Relaxed crystal structures

NaI (P63/mmc), no spin, relaxed in r2SCAN:
{"group": "P6_3/mmc", "cell": {"a": 5.418, "c": 6.463}, "sites": [["Na", "2c", "1/3", "2/3", 0.25], ["I", "2d", "1/3", "2/3", 0.75]]}

MgO (P63/mmc), no spin, relaxed in r2SCAN:
{"group": "P6_3/mmc", "cell": {"a": 3.485, "c": 4.185}, "sites": [["Mg", "2c", "1/3", "2/3", 0.25], ["O", "2d", "1/3", "2/3", 0.75]]}
